Relaxed surfaces of ZrBr2 (R-3m)

Miller indices refer to the conventional cell with roughly a = 3.6 Å, c = 41.3 Å. A slab's termination, or an adsorbate's site, needn't be the most stable one. Unless it was free, the lattice is the bulk crystal's, which may come from another functional.

A (0001) slab (4 Br and 2 Zr atoms), relaxed in r2SCAN+rVV10:
6
Lattice="3.5368 0 0 -1.7684 3.0629 0 0 0 25.5475" pbc="T T F"
Br 0 0 7.5
Zr 1.768 1.021 9.328
Br 0 0 11.157
Br 1.768 1.021 14.391
Zr 0 0 16.22
Br 1.768 1.021 18.048

A (0001) slab (4 Br and 2 Zr atoms), relaxed in r2SCAN+rVV10:
6
Lattice="3.5368 0 0 -1.7684 3.0629 0 0 0 25.5535" pbc="T T F"
Br 0 0 7.5
Zr 0 2.042 9.329
Br 0 0 11.157
Br 1.768 1.021 14.397
Zr 0 2.042 16.225
Br 1.768 1.021 18.053
